Relaxed surfaces of MnTa3O6 (Immm)

Miller indices refer to the conventional cell with roughly a = 6.5 Å, b = 7.1 Å, c = 10.1 Å. A slab's termination, or an adsorbate's site, needn't be the most stable one. Unless it was free, the lattice is the bulk crystal's, which may come from another functional.

A (101) slab (4 Mn, 24 O and 12 Ta atoms), relaxed in r2SCAN:
40
Lattice="6.9749 0 0 -3.3644 6.1098 0 0 0 24.9541" pbc="T T F"
O 1.242 1.02 7.592
O 3.316 4.53 7.592
O 5.181 1.06 7.922
Mn 3.27 2.189 8.34
Ta -2.12 5.374 8.631
Ta -0.111 1.878 8.664
Ta 1.911 5.301 8.664
O -1.566 3.438 8.912
O -0.156 5.823 8.912
O 1.359 3.318 9.05
O 3.541 2.029 10.528
O -0.526 1.917 10.642
O 1.678 5.646 10.642
Ta -3.31 6.078 10.826
Ta 3.066 0.031 10.922
Ta 5.062 3.409 10.922
Mn 1.689 3.124 11.18
O -0.225 4.255 11.669
O 1.509 0.716 12.005
O 3.712 4.442 12.005
O 3.712 0.32 12.951
O 5.12 2.704 12.951
O 2.082 2.891 13.286
Mn 0.168 4.023 13.775
Ta 2.155 1.005 14.034
Ta 3.769 3.737 14.034
Ta 5.167 1.068 14.13
O 0.179 1.5 14.314
O 2.383 5.229 14.314
O -1.684 5.117 14.428
O 0.498 3.828 15.906
O 2.013 1.323 16.044
O 3.423 3.708 16.044
Ta -0.054 1.845 16.292
Ta 3.977 1.772 16.324
Ta 1.968 5.268 16.292
Mn -1.413 4.957 16.616
O -3.325 6.086 17.034
O 3.979 0.017 17.363
O 5.515 2.616 17.363
